Relaxed structures from a DFT study of a regular Al-O bond near the interface of Al2O3 on As-terminated In0.5Ga0.5As(001)

They can include metastable forms and reference structures, such as a clean host or a free molecule. Learned potentials proposed many of the starting structures, and made any amorphous part.

A reaction's end (Al58As56Ga24H6In24O81), relaxed in r2SCAN:
249
Lattice="11.849 0 0 0 11.7451 0 -0.5169 -0.4714 31.2563" pbc="T T T"
As 0.931 0.739 0.222
As 7.945 2.07 0.242
As 4.137 4.709 0.206
As 8.118 7.741 0.258
As 10.652 4.838 0.404
H 5.245 5.734 0.398
As 0.675 6.505 0.5
As 3.47 9.355 0.638
As 9.602 9.701 0.642
In 11.806 2.758 1.566
In 5.793 8.723 1.562
Ga 2.65 11.472 1.605
In 5.722 2.944 1.689
Ga 8.524 0.007 1.751
Ga 2.626 5.716 1.908
Ga 9.007 5.942 1.862
In 11.693 8.614 1.89
As 4.106 1.308 3.016
As 10.086 1.39 3.113
As 7.389 4.421 3.114
As 4.186 7.194 3.187
As 7.254 10.178 3.214
As 1.418 4.118 3.302
As 1.396 10.139 3.307
As 10.136 7.289 3.518
Ga 8.692 2.836 4.58
In 5.657 11.67 4.646
Ga 2.85 2.728 4.681
In 5.718 5.722 4.697
Ga 2.809 8.645 4.68
In 11.589 11.626 4.674
In 11.721 5.648 4.782
Ga 8.653 8.757 4.772
As 1.423 1.301 6.132
As 7.323 1.37 6.083
As 4.127 10.159 6.147
As 4.17 4.208 6.168
As 10.023 4.235 6.163
As 1.454 7.192 6.171
As 7.286 7.235 6.167
As 10.039 10.188 6.207
Ga 8.669 -0.079 7.605
In 11.676 2.784 7.603
Ga 2.795 5.708 7.604
Ga 8.672 5.759 7.604
In 11.666 8.665 7.621
Ga 2.761 11.593 7.629
In 5.766 2.778 7.653
In 5.717 8.709 7.652
As 4.141 1.311 9.104
As 10.059 1.34 9.07
As 1.408 4.278 9.07
As 7.327 4.302 9.1
As 4.128 7.184 9.072
As 10.039 7.212 9.087
As 1.406 10.135 9.103
As 7.331 10.193 9.089
Ga 2.777 2.815 10.531
Ga 8.721 2.83 10.518
In 11.623 5.714 10.545
Ga 2.762 8.626 10.543
In 5.75 -0.125 10.61
In 11.651 -0.124 10.552
In 5.699 5.746 10.581
Ga 8.687 8.718 10.556
As 1.38 1.397 11.99
As 7.364 1.419 12.016
As 10.073 4.218 12.045
As 1.359 7.179 12.008
As 7.298 7.239 12.01
As 4.17 10.059 11.991
As 10.072 10.171 12.042
As 4.118 4.253 12.06
Ga 2.785 -0.143 13.298
Ga 8.656 5.723 13.397
Ga 8.756 -0.009 13.473
Ga 2.668 5.685 13.488
In -0.196 8.663 13.511
In -0.167 2.808 13.604
In 5.79 2.851 13.554
In 5.736 8.65 13.598
As 4.13 1.261 14.785
As 1.412 10.274 14.811
As 3.992 7.132 14.945
As 9.959 7.149 14.872
As 7.402 10.287 14.876
As 7.323 4.426 15.048
As 10.12 1.356 15.136
As 1.384 4.265 15.148
Ga 8.762 8.794 16.299
Ga 2.834 8.895 16.273
In 5.63 -0.178 16.359
Ga 2.783 2.536 16.414
Ga 8.701 2.941 16.465
In 11.521 5.806 16.489
In -0.104 -0.209 16.613
In 5.53 5.727 16.561
As 0.713 8.02 17.5
As 6.577 7.985 17.509
H 8.43 0.337 17.727
As 2.114 0.592 17.782
As 7.324 1.375 17.763
As 4.564 3.522 17.755
As 10.602 9.493 17.905
As 4.674 9.634 17.858
As 9.993 4.513 18.246
H 3.328 6.513 18.344
H 3.367 7.179 18.682
H 1.002 7.741 18.96
Al 3.019 3.943 19.452
O 9.604 -0.23 19.745
O 1.418 4.663 19.757
O 6.881 5.895 19.823
Al -0.16 3.753 19.863
Al 6.92 7.843 19.904
O 0.001 1.966 19.969
Al 8.637 5.709 19.973
Al 1.577 1.059 20.083
Al 7.47 1.747 20.192
O 6.944 9.615 20.189
O 4.518 0.355 20.32
O 8.777 7.485 20.399
Al 10.406 1.058 20.502
O 9.137 2.342 20.522
Al 8.335 10.671 20.516
O 3.834 5.127 20.602
Al 5.628 10.822 20.617
O 2.749 2.494 20.66
O 6.102 2.797 20.712
Al 4.504 1.964 20.775
O 7.128 0.169 20.948
Al 5.482 5.741 20.882
Al 2.141 5.836 21.047
O 5.454 7.512 21.08
O 1.147 -0.119 21.281
O 2.643 7.516 21.407
O 11.149 3.872 21.59
O 8.746 4.963 21.605
O 0.392 6.394 21.595
Al 9.853 8.247 21.656
O -0.297 8.896 21.842
O 9.137 9.873 21.878
Al 9.342 3.328 22.019
Al 4.15 8.318 22.011
O 4.742 10.034 22.013
O 10.505 0.745 22.281
O 6.25 5.132 22.411
Al 1.089 7.854 22.386
Al 0.663 10.404 22.37
O 4.42 2.655 22.507
Al 6.186 3.332 22.465
O 1.983 4.764 22.511
O 7.803 2.554 22.648
Al 0.184 4.997 22.629
Al 2.717 3.201 22.745
Al 7.933 5.903 22.923
O 9.3 7.165 22.987
O 1.945 9.397 23.03
Al 9.746 10.854 23.216
Al 11.418 1.846 23.342
O 1.249 2.413 23.31
Al 4.803 10.975 23.576
O 5.9 0.744 23.747
O 10.109 3.004 23.678
O 4.113 7.715 23.716
O 11.421 10.732 23.818
O 8.481 0.023 24.01
Al 7.481 1.48 24.016
O 3.542 0.511 24.114
O 1.243 7.296 24.087
O 7.102 7.068 24.222
O 6.123 3.149 24.315
O -0.401 5.174 24.317
Al 4.643 1.938 24.433
O 8.319 4.857 24.387
O 6.145 10.005 24.367
O 9.071 9.44 24.528
O 3.23 3.296 24.617
Al 8.822 7.718 24.622
Al 2.592 8.564 24.561
Al 5.407 7.184 24.782
O 3.777 9.964 24.847
Al 9.964 4.297 24.905
O -0.033 1.4 25.023
Al 7.726 10.446 24.959
Al 6.689 4.621 25.111
Al 1.531 2.386 25.212
O 5.128 5.478 25.266
Al 0.83 6.075 25.319
Al -0.125 -0.292 25.402
Al 3.029 -0.302 25.669
O 7.907 1.659 25.81
Al 3.614 4.611 25.806
O 2.49 5.897 25.937
O 1.364 10.734 25.933
O 9.581 6.959 25.957
Al 5.33 9.844 25.989
O 0.986 3.686 26.237
O 2.465 1.297 26.282
O 4.948 1.964 26.26
O 5.34 8.086 26.315
O 2.248 8.431 26.32
O 10.321 0.024 26.483
O 9.867 3.452 26.45
Al 9.539 1.658 26.6
O 7.12 10.252 26.595
Al 6.564 2.319 26.767
O 6.827 4.083 26.757
O 0.31 6.698 26.902
O 4.424 11.106 26.877
Al 10.601 7.536 27.241
O 11.157 9.236 27.264
Al 1.15 9.546 27.341
O 3.522 3.849 27.449
Al 3.508 2.029 27.535
Al 2.157 6.973 27.475
Al 1.11 3.652 27.976
Al 5.218 7.611 28.048
Al 10.633 10.808 27.992
O 3.847 6.518 28.248
Al 9.701 3.698 28.304
Al 7.699 10.009 28.26
O 9.389 1.922 28.372
O 6.907 2.012 28.432
Al 6.765 4.837 28.352
O 6.601 6.572 28.425
O 8.414 8.455 28.37
O 0.474 11.119 28.373
O 1.859 2.125 28.614
Al 4.758 11.209 28.644
O 11.361 4.095 28.685
O 1.692 5.286 28.699
O 1.782 8.434 28.661
O 9.058 11.104 28.724
O 8.473 4.903 28.763
O 10.353 6.748 28.834
O 4.712 9.149 28.782
O 4.461 1.329 28.9
Al 3.627 4.882 28.976
O 6.553 11.162 29.013
Al 8.45 6.851 29.097
Al 8.009 0.797 29.211
O 5.431 4.088 29.219
O 2.981 11.029 29.18
Al 1.558 0.452 29.347
Al -0.077 5.723 29.354
Al 3.067 9.267 29.585
Al 5.676 2.345 29.704
H 9.514 9.431 30.471

A reaction's end (Al58As56Ga24H6In24O81), relaxed in r2SCAN:
249
Lattice="11.849 0 0 0 11.7451 0 -0.5169 -0.4714 31.2563" pbc="T T T"
As 0.934 0.737 0.222
As 7.949 2.08 0.243
As 4.132 4.706 0.203
As 8.118 7.735 0.264
As 10.643 4.823 0.403
H 5.24 5.729 0.405
As 0.664 6.492 0.5
As 3.469 9.348 0.633
As 9.602 9.695 0.646
In 11.802 2.748 1.569
In 5.792 8.715 1.56
Ga 2.649 11.461 1.605
Ga 8.524 0.001 1.748
In 5.72 2.935 1.687
Ga 2.621 5.704 1.906
Ga 9.005 5.928 1.864
In 11.69 8.6 1.894
As 4.109 1.292 3.016
As 10.086 1.376 3.116
As 7.387 4.407 3.119
As 4.185 7.18 3.185
As 7.257 10.164 3.214
As 1.419 4.103 3.303
As 1.397 10.123 3.308
As 10.137 7.271 3.521
Ga 8.691 2.818 4.583
In 5.659 11.653 4.647
Ga 2.851 2.709 4.68
In 5.714 5.707 4.698
Ga 2.811 8.627 4.68
In 11.588 11.606 4.675
In 11.722 5.63 4.785
Ga 8.653 8.738 4.774
As 1.428 1.276 6.133
As 7.328 1.346 6.087
As 4.133 10.134 6.149
As 4.174 4.184 6.17
As 10.027 4.211 6.166
As 1.461 7.168 6.174
As 7.29 7.211 6.17
As 10.044 10.163 6.211
Ga 8.674 -0.106 7.609
In 11.681 2.756 7.604
Ga 2.8 5.679 7.607
Ga 8.677 5.731 7.607
In 11.672 8.637 7.624
Ga 2.766 11.564 7.63
In 5.769 2.752 7.656
In 5.722 8.683 7.655
As 4.149 1.277 9.105
As 10.069 1.308 9.075
As 1.416 4.244 9.075
As 7.336 4.269 9.106
As 4.14 7.149 9.075
As 10.048 7.179 9.09
As 1.418 10.102 9.108
As 7.339 10.162 9.094
Ga 2.783 2.775 10.534
Ga 8.728 2.792 10.524
In 11.628 5.676 10.549
Ga 2.776 8.586 10.546
In 5.756 -0.16 10.614
In 11.661 -0.159 10.555
In 5.71 5.71 10.588
Ga 8.698 8.684 10.558
As 1.394 1.353 11.999
As 7.376 1.375 12.025
As 1.374 7.133 12.007
As 7.316 7.2 12.015
As 4.184 10.016 11.998
As 10.086 10.133 12.045
As 4.138 4.2 12.061
As 10.079 4.177 12.052
Ga 2.798 -0.191 13.311
Ga 8.664 5.678 13.41
Ga 8.766 -0.057 13.482
Ga 2.682 5.624 13.476
In -0.177 8.622 13.506
In -0.164 2.759 13.606
In 5.805 2.801 13.569
In 5.772 8.624 13.603
As 4.161 1.189 14.801
As 1.423 10.224 14.824
As 3.989 7.113 14.917
As 9.992 7.1 14.87
As 7.438 10.239 14.913
As 1.412 4.199 15.136
As 7.301 4.412 15.064
As 10.126 1.308 15.15
Ga 8.804 8.724 16.322
Ga 2.853 8.847 16.29
Ga 2.785 2.446 16.413
Ga 8.669 2.891 16.44
In 5.643 11.49 16.404
In -0.266 5.768 16.466
In 5.396 5.669 16.563
In -0.1 11.476 16.633
As 6.645 7.882 17.519
As 0.772 7.955 17.519
H 8.428 0.336 17.776
As 2.116 0.518 17.795
As 7.309 1.36 17.799
As 4.517 3.465 17.771
As 10.643 9.42 17.943
As 4.689 9.526 17.88
As 10.05 4.516 18.23
H 6.767 5.504 18.773
H 1.096 7.644 18.965
H 4.807 6.304 19.151
Al 3.007 3.949 19.504
O 9.663 -0.18 19.725
O 7.024 5.51 19.712
O 1.418 4.689 19.79
Al -0.143 3.781 19.879
Al 6.965 8.02 19.919
O 0.015 2.001 19.956
Al 8.803 5.717 19.987
Al 1.565 1.059 20.074
O 6.987 9.757 20.12
Al 7.461 1.819 20.23
O 4.535 0.364 20.325
O 8.715 7.494 20.419
Al 10.422 1.118 20.506
O 9.142 2.397 20.517
Al 8.384 10.775 20.511
O 2.72 2.46 20.646
Al 5.357 5.801 20.617
O 6.052 2.81 20.702
Al 5.68 10.899 20.679
Al 4.473 1.966 20.805
O 3.763 4.957 20.829
O 7.173 0.242 21.01
Al 2.149 5.816 21.124
O 5.665 7.541 21.136
O 1.112 -0.109 21.268
O 2.718 7.497 21.435
O 11.15 3.892 21.602
O 8.806 5.029 21.626
O 0.4 6.436 21.591
Al 9.846 8.293 21.671
O -0.3 8.917 21.85
O 9.14 9.922 21.863
Al 9.335 3.369 22.028
Al 4.258 8.298 22.009
O 4.799 10.041 22.024
O 10.489 0.803 22.285
O 6.254 5.205 22.266
Al 6.146 3.429 22.423
Al 1.119 7.888 22.379
Al 0.651 10.429 22.376
O 4.39 2.66 22.521
O 7.773 2.618 22.611
O 1.897 4.783 22.603
Al 0.125 5.061 22.644
Al 2.699 3.244 22.767
Al 7.872 5.961 22.888
O 9.273 7.218 22.98
O 1.939 9.429 23.028
Al 9.734 10.895 23.222
O 1.257 2.387 23.329
Al 11.403 1.892 23.358
Al 4.806 10.997 23.591
O 5.895 0.774 23.735
O 10.086 3.051 23.688
O 4.134 7.749 23.72
O 11.412 10.781 23.815
O 8.47 0.073 24.001
Al 7.465 1.534 23.983
O 3.544 0.528 24.119
O 1.254 7.32 24.079
O 7.087 7.118 24.219
O 6.103 3.203 24.279
O 11.402 5.237 24.33
Al 4.636 1.97 24.411
O 8.285 4.908 24.367
O 6.148 10.046 24.387
O 9.06 9.486 24.518
O 3.222 3.326 24.625
Al 8.802 7.759 24.618
Al 2.598 8.591 24.552
Al 5.408 7.213 24.798
Al 9.924 4.357 24.906
O 3.778 9.987 24.853
Al 7.727 10.502 24.972
O -0.079 1.453 25.055
Al 6.677 4.644 25.113
Al 1.52 2.413 25.217
O 5.124 5.509 25.272
Al 0.83 6.101 25.313
Al -0.138 -0.252 25.405
Al 3.024 -0.277 25.668
O 7.901 1.706 25.785
Al 3.609 4.639 25.808
O 2.489 5.928 25.94
O 1.353 10.765 25.925
O 9.559 7.001 25.956
Al 5.332 9.875 26.002
O 4.948 1.993 26.245
O 0.982 3.724 26.233
O 2.456 1.322 26.281
O 5.341 8.117 26.328
O 2.242 8.462 26.314
O 9.847 3.499 26.445
O 10.296 0.038 26.477
Al 9.542 1.695 26.572
O 7.125 10.289 26.607
Al 6.561 2.338 26.764
O 6.819 4.104 26.756
O 0.305 6.727 26.895
O 4.417 11.134 26.882
Al 10.595 7.56 27.236
O 11.149 9.261 27.265
Al 1.141 9.573 27.332
O 3.518 3.874 27.449
Al 3.508 2.054 27.527
Al 2.153 7.004 27.47
Al 1.105 3.678 27.973
Al 10.623 10.834 27.989
Al 5.214 7.636 28.058
O 9.387 1.945 28.35
Al 9.694 3.723 28.296
O 3.84 6.545 28.253
Al 7.694 10.035 28.274
O 6.905 2.033 28.429
Al 6.759 4.858 28.351
O 6.594 6.593 28.428
O 8.399 8.479 28.386
O 0.466 11.151 28.361
O 1.853 2.15 28.611
Al 4.753 11.235 28.649
O 11.355 4.118 28.681
O 1.686 5.311 28.699
O 1.775 8.464 28.655
O 9.056 11.126 28.738
O 8.467 4.925 28.764
O 10.347 6.77 28.829
O 4.706 9.176 28.787
O 4.457 1.356 28.894
Al 3.62 4.906 28.976
O 6.546 11.189 29.021
Al 8.444 6.87 29.098
Al 8.013 0.824 29.205
O 5.428 4.11 29.22
O 2.976 11.055 29.187
Al 1.552 0.477 29.343
Al -0.081 5.745 29.348
Al 3.059 9.291 29.584
Al 5.673 2.367 29.703
H 9.516 9.423 30.475

A reaction's end (Al58As56Ga24H6In24O81), relaxed in r2SCAN:
249
Lattice="11.849 0 0 0 11.7451 0 -0.5169 -0.4714 31.2563" pbc="T T T"
As 0.931 0.739 0.223
As 7.944 2.07 0.241
As 4.137 4.709 0.206
As 8.118 7.741 0.258
As 10.653 4.839 0.405
H 5.246 5.733 0.398
As 0.675 6.506 0.5
As 3.47 9.356 0.638
As 9.602 9.701 0.641
In 11.807 2.758 1.566
In 5.793 8.722 1.561
Ga 2.651 11.472 1.605
Ga 8.524 0.007 1.75
In 5.722 2.943 1.689
Ga 2.626 5.716 1.908
Ga 9.007 5.942 1.862
In 11.693 8.614 1.889
As 4.106 1.307 3.016
As 10.086 1.39 3.112
As 7.39 4.421 3.114
As 4.186 7.193 3.187
As 7.254 10.177 3.213
As 1.419 4.117 3.302
As 1.397 10.138 3.307
As 10.137 7.289 3.518
Ga 8.693 2.836 4.58
In 5.658 11.67 4.645
Ga 2.851 2.728 4.681
In 5.718 5.722 4.697
Ga 2.81 8.645 4.679
In 11.59 11.626 4.673
In 11.722 5.648 4.781
Ga 8.654 8.757 4.772
As 1.424 1.3 6.132
As 7.324 1.369 6.082
As 4.128 10.158 6.147
As 4.171 4.208 6.168
As 10.024 4.234 6.163
As 1.456 7.191 6.171
As 7.287 7.235 6.166
As 10.04 10.187 6.207
Ga 8.67 -0.079 7.604
In 11.677 2.784 7.603
Ga 2.796 5.708 7.604
Ga 8.674 5.759 7.604
In 11.667 8.664 7.62
Ga 2.762 11.593 7.629
In 5.767 2.777 7.653
In 5.718 8.709 7.651
As 4.142 1.31 9.104
As 10.06 1.339 9.07
As 1.409 4.278 9.07
As 7.328 4.302 9.1
As 4.129 7.184 9.072
As 10.04 7.211 9.087
As 1.407 10.135 9.103
As 7.332 10.193 9.089
Ga 2.778 2.815 10.531
Ga 8.722 2.83 10.518
In 11.624 5.714 10.545
Ga 2.763 8.625 10.543
In 5.751 -0.125 10.609
In 11.652 -0.125 10.552
In 5.7 5.745 10.581
Ga 8.688 8.717 10.556
As 1.381 1.397 11.989
As 7.365 1.419 12.016
As 10.074 4.217 12.045
As 1.36 7.179 12.007
As 7.299 7.239 12.009
As 4.171 10.058 11.99
As 10.073 10.171 12.041
As 4.119 4.252 12.06
Ga 2.787 -0.143 13.297
Ga 8.658 5.723 13.396
Ga 8.757 -0.009 13.473
Ga 2.669 5.684 13.487
In -0.195 8.663 13.51
In -0.166 2.808 13.604
In 5.791 2.851 13.554
In 5.737 8.649 13.598
As 4.131 1.26 14.784
As 1.413 10.274 14.81
As 3.993 7.131 14.945
As 9.96 7.149 14.872
As 7.403 10.287 14.875
As 7.325 4.425 15.048
As 10.12 1.356 15.136
As 1.385 4.265 15.147
Ga 8.763 8.795 16.299
Ga 2.835 8.895 16.272
In 5.631 -0.178 16.358
Ga 2.784 2.536 16.413
Ga 8.702 2.941 16.466
In 11.522 5.806 16.489
In -0.104 -0.21 16.613
In 5.531 5.726 16.561
As 0.714 8.021 17.499
As 6.578 7.985 17.508
H 8.43 0.337 17.727
As 2.114 0.593 17.782
As 7.323 1.375 17.763
As 4.564 3.522 17.754
As 10.602 9.493 17.905
As 4.675 9.635 17.857
As 9.993 4.513 18.246
H 3.337 6.518 18.346
H 3.362 7.185 18.684
H 1.005 7.743 18.958
Al 3.019 3.943 19.453
O 9.603 -0.23 19.745
O 1.418 4.663 19.757
O 6.881 5.895 19.822
Al -0.16 3.753 19.863
Al 6.92 7.843 19.903
O 0.001 1.966 19.968
Al 8.637 5.71 19.973
Al 1.576 1.059 20.082
Al 7.469 1.748 20.192
O 6.944 9.615 20.189
O 4.517 0.355 20.32
O 8.776 7.485 20.399
Al 10.405 1.058 20.502
O 9.136 2.342 20.522
Al 8.335 10.671 20.516
O 3.834 5.127 20.602
Al 5.627 10.822 20.616
O 2.748 2.493 20.659
O 6.101 2.797 20.712
Al 4.503 1.964 20.776
O 7.127 0.169 20.947
Al 5.482 5.741 20.882
Al 2.141 5.836 21.047
O 5.453 7.511 21.08
O 1.146 -0.119 21.28
O 2.643 7.516 21.407
O 11.149 3.872 21.589
O 8.746 4.963 21.604
O 0.392 6.394 21.594
Al 9.852 8.247 21.656
O -0.298 8.896 21.841
O 9.136 9.873 21.877
Al 9.341 3.328 22.018
Al 4.15 8.317 22.011
O 4.742 10.034 22.013
O 10.504 0.745 22.281
O 6.25 5.132 22.411
Al 1.088 7.854 22.386
Al 0.662 10.404 22.37
O 4.419 2.655 22.507
Al 6.186 3.332 22.465
O 1.982 4.764 22.511
O 7.802 2.554 22.648
Al 0.183 4.998 22.629
Al 2.716 3.201 22.746
Al 7.932 5.903 22.923
O 9.299 7.165 22.987
O 1.944 9.397 23.03
Al 9.745 10.854 23.216
Al 11.417 1.845 23.342
O 1.248 2.412 23.31
Al 4.802 10.975 23.576
O 5.899 0.744 23.746
O 10.108 3.005 23.677
O 4.112 7.715 23.716
O 11.42 10.732 23.818
O 8.48 0.023 24.01
Al 7.48 1.48 24.016
O 3.541 0.511 24.114
O 1.242 7.296 24.086
O 7.101 7.068 24.222
O 6.123 3.149 24.315
O -0.402 5.174 24.317
Al 4.642 1.938 24.433
O 8.319 4.857 24.386
O 6.144 10.005 24.367
O 9.069 9.439 24.528
O 3.229 3.296 24.617
Al 8.822 7.718 24.622
Al 2.591 8.564 24.561
Al 5.406 7.183 24.782
O 3.776 9.964 24.847
Al 9.963 4.297 24.905
O -0.034 1.4 25.023
Al 7.725 10.446 24.959
Al 6.688 4.622 25.111
Al 1.53 2.386 25.212
O 5.127 5.478 25.266
Al 0.829 6.076 25.318
Al -0.126 -0.292 25.402
Al 3.028 -0.302 25.669
O 7.906 1.659 25.809
Al 3.613 4.611 25.806
O 2.489 5.896 25.937
O 1.363 10.733 25.933
O 9.58 6.959 25.957
Al 5.329 9.844 25.989
O 0.985 3.685 26.237
O 2.464 1.297 26.282
O 4.947 1.964 26.26
O 5.339 8.086 26.315
O 2.247 8.431 26.32
O 9.866 3.451 26.45
O 10.32 0.024 26.482
Al 9.538 1.658 26.6
O 7.119 10.252 26.595
Al 6.563 2.319 26.766
O 6.826 4.083 26.757
O 0.309 6.699 26.902
O 4.423 11.106 26.877
Al 10.599 7.536 27.241
O 11.156 9.236 27.264
Al 1.149 9.546 27.341
O 3.521 3.849 27.449
Al 3.507 2.029 27.535
Al 2.156 6.972 27.475
Al 1.109 3.651 27.976
Al 5.217 7.611 28.048
Al 10.631 10.808 27.992
O 3.845 6.517 28.247
Al 9.7 3.698 28.304
Al 7.698 10.009 28.26
O 9.388 1.921 28.371
O 6.906 2.012 28.431
Al 6.764 4.837 28.351
O 6.599 6.572 28.425
O 8.413 8.455 28.37
O 0.472 11.119 28.373
O 1.858 2.125 28.614
Al 4.757 11.209 28.644
O 11.36 4.095 28.685
O 1.691 5.285 28.699
O 1.781 8.434 28.661
O 9.056 11.104 28.724
O 8.473 4.902 28.763
O 10.352 6.747 28.834
O 4.71 9.149 28.782
O 4.46 1.329 28.9
Al 3.626 4.882 28.976
O 6.552 11.162 29.013
Al 8.449 6.851 29.097
Al 8.008 0.797 29.21
O 5.43 4.088 29.218
O 2.98 11.029 29.179
Al 1.557 0.452 29.347
Al -0.078 5.722 29.355
Al 3.066 9.267 29.585
Al 5.675 2.345 29.704
H 9.515 9.431 30.47

A reaction's end (Al58As56Ga24H6In24O81), relaxed in r2SCAN:
249
Lattice="11.849 0 0 0 11.7451 0 -0.5169 -0.4714 31.2563" pbc="T T T"
As 0.899 0.68 0.204
As 4.096 4.653 0.206
As 8.084 7.692 0.249
As 7.959 2.037 0.303
As 10.584 4.72 0.387
H 5.207 5.655 0.476
As 0.603 6.403 0.529
As 3.426 9.277 0.625
As 9.57 9.639 0.657
In 11.75 2.663 1.577
In 5.741 8.65 1.567
Ga 2.594 11.383 1.603
In 5.669 2.843 1.688
Ga 8.945 5.845 1.832
Ga 8.492 11.672 1.76
Ga 2.568 5.623 1.912
In 11.632 8.514 1.907
As 4.048 1.209 3.003
As 10.047 1.288 3.12
As 7.328 4.331 3.096
As 4.132 7.101 3.173
As 7.213 10.088 3.21
As 1.367 4.019 3.298
As 1.339 10.044 3.294
As 10.067 7.175 3.506
Ga 8.63 2.733 4.552
In 5.596 11.566 4.634
Ga 2.791 2.619 4.674
In 5.652 5.617 4.681
Ga 2.749 8.545 4.658
In 11.534 11.51 4.676
In 11.654 5.537 4.772
Ga 8.59 8.639 4.766
As 1.369 1.183 6.117
As 7.265 1.268 6.053
As 4.114 4.097 6.15
As 9.959 4.103 6.13
As 1.396 7.086 6.137
As 7.226 7.11 6.15
As 4.059 10.051 6.119
As 9.982 10.064 6.193
In 5.707 2.661 7.635
In 11.604 2.653 7.574
Ga 2.726 5.597 7.57
Ga 8.608 5.606 7.572
In 11.606 8.533 7.605
In 5.64 8.587 7.606
Ga 2.699 11.473 7.615
Ga 8.602 11.549 7.57
As 9.997 1.204 9.042
As 1.331 4.161 9.014
As 9.985 7.037 9.029
As 4.068 7.06 9.033
As 7.252 10.07 9.022
As 4.08 1.195 9.074
As 7.265 4.168 9.095
As 1.347 10.002 9.083
Ga 8.602 8.546 10.431
Ga 2.703 2.716 10.472
Ga 8.659 2.675 10.506
In 11.552 5.553 10.525
Ga 2.713 8.493 10.514
In 11.572 11.47 10.532
In 5.62 5.619 10.56
In 5.692 11.494 10.561
As 1.325 1.277 11.914
As 9.959 9.944 11.914
As 7.316 1.233 11.992
As 4.028 4.134 12.025
As 9.999 4.074 12.034
As 1.325 7.012 11.963
As 7.212 7.148 11.954
As 4.115 9.94 11.958
Ga 2.727 11.505 13.238
Ga 8.523 5.592 13.327
In 11.551 8.479 13.37
Ga 8.705 11.472 13.408
In 5.75 2.742 13.454
Ga 2.627 5.571 13.509
In 11.594 2.59 13.564
In 5.684 8.562 13.585
As 1.274 10.131 14.63
As 4.162 1.101 14.714
As 9.939 6.955 14.782
As 7.251 4.266 14.947
As 10.016 1.079 15.001
As 3.897 7.133 14.986
As 7.329 10.127 14.98
As 1.324 4.062 15.111
Ga 8.841 8.589 16.24
Ga 2.619 8.902 16.211
Ga 2.846 2.398 16.288
Ga 8.966 2.972 16.359
In 5.447 5.55 16.351
In 11.435 5.591 16.443
In -0.234 11.291 16.429
In 5.601 -0.219 16.493
H 5.836 8.658 17.198
As 0.657 7.833 17.416
As 6.854 7.587 17.527
H 8.437 0.359 17.738
As 7.362 1.432 17.717
As 4.524 3.463 17.74
As 1.969 0.476 17.763
As 10.582 9.325 17.889
As 3.638 10.368 17.929
As 9.982 4.625 18.418
H 6.726 5.268 18.925
H 1.063 7.589 18.857
Al 3.015 4.042 19.412
O 9.725 -0.118 19.735
O 1.447 4.776 19.795
O 6.938 5.548 19.832
O 0.062 2.092 19.924
Al -0.146 3.904 19.941
Al 6.947 8.107 19.903
O 6.937 9.851 20.045
Al 1.608 1.136 20.088
Al 7.502 1.875 20.14
Al 8.836 5.823 20.116
O 4.565 0.471 20.399
Al 10.459 1.207 20.497
O 2.776 2.544 20.487
O 3.866 5.237 20.547
Al 8.407 10.833 20.456
O 9.159 2.452 20.575
O 8.587 7.581 20.566
O 6.133 2.892 20.74
Al 5.73 11.031 20.736
Al 4.51 2.107 20.755
Al 5.496 5.791 20.922
O 7.232 0.317 21.008
O 5.55 7.574 21.008
Al 2.176 5.926 21.063
O 1.169 -0.006 21.31
O 2.704 7.603 21.412
O 0.443 6.468 21.638
O 11.231 3.881 21.712
O 8.801 5.062 21.735
Al 9.846 8.367 21.72
O -0.283 8.983 21.853
O 9.135 10.004 21.857
Al 4.217 8.401 22
O 4.847 10.109 22.038
Al 9.363 3.402 22.098
O 10.544 0.892 22.29
O 6.274 5.241 22.437
Al 1.123 7.95 22.388
Al 0.686 10.496 22.378
O 4.401 2.805 22.484
Al 6.202 3.419 22.494
O 2.057 4.888 22.557
O 7.821 2.677 22.718
Al 0.24 5.087 22.693
Al 2.78 3.368 22.939
Al 7.969 6.014 23.013
O 9.365 7.265 23.049
O 1.981 9.492 23.022
Al 9.771 11.014 23.181
Al 11.459 1.999 23.358
O 1.305 2.549 23.39
Al 4.839 11.068 23.612
O 5.922 0.852 23.739
O 4.178 7.799 23.701
O 10.114 3.098 23.77
O 11.429 10.82 23.802
O 8.514 0.135 24.03
Al 7.503 1.579 24.055
O 1.282 7.404 24.094
O 3.579 0.598 24.158
O 7.143 7.208 24.232
O 6.111 3.24 24.342
O -0.362 5.265 24.376
O 6.19 10.133 24.405
Al 4.683 2.007 24.507
O 8.322 4.963 24.481
O 9.113 9.549 24.535
Al 2.629 8.659 24.564
O 3.301 3.382 24.708
Al 8.87 7.835 24.668
Al 5.452 7.271 24.802
O 3.818 10.042 24.853
O 0.002 1.456 25.018
Al 9.985 4.402 24.986
Al 7.781 10.551 24.99
Al 6.703 4.668 25.186
Al 1.537 2.427 25.289
O 5.169 5.575 25.315
Al 0.846 6.22 25.344
Al -0.115 -0.23 25.399
Al 3.056 -0.242 25.7
O 7.916 1.728 25.857
Al 3.657 4.709 25.886
O 1.385 10.787 25.907
O 2.492 5.958 25.961
O 9.622 7.044 25.985
Al 5.381 9.925 26.018
O 2.498 1.347 26.334
O 4.989 1.999 26.315
O 1.004 3.709 26.313
O 5.368 8.17 26.331
O 2.292 8.498 26.325
O 10.351 0.109 26.505
O 9.88 3.531 26.519
Al 9.559 1.739 26.643
O 7.175 10.313 26.621
O 6.818 4.12 26.82
Al 6.589 2.357 26.856
O 0.331 6.805 26.933
O 4.447 11.154 26.91
Al 10.606 7.628 27.297
O 11.182 9.322 27.284
Al 1.178 9.613 27.339
O 3.566 3.91 27.499
Al 2.179 7.043 27.504
Al 3.538 2.087 27.592
Al 1.136 3.7 28.04
Al 10.682 10.898 28.019
Al 5.239 7.673 28.063
O 3.872 6.572 28.259
Al 7.756 10.053 28.283
O 9.418 1.966 28.418
Al 9.725 3.745 28.398
Al 6.782 4.898 28.403
O 6.623 6.635 28.416
O 8.478 8.492 28.363
O 0.538 11.196 28.351
O 6.942 2.07 28.517
O 1.905 2.181 28.674
O -0.456 4.147 28.737
O 1.715 5.36 28.723
O 1.807 8.507 28.662
Al 4.795 11.255 28.682
O 8.493 4.97 28.787
O 4.738 9.204 28.809
O 9.104 11.15 28.758
O 4.504 1.378 28.935
O 10.386 6.8 28.871
Al 3.653 4.945 29.026
O 6.595 11.196 29.03
Al 8.477 6.894 29.119
O 3.027 11.084 29.236
Al 8.04 0.83 29.269
O 5.46 4.155 29.284
Al 1.597 0.497 29.388
Al -0.043 5.781 29.38
Al 3.091 9.315 29.611
Al 5.691 2.404 29.781
H 9.501 9.383 30.493
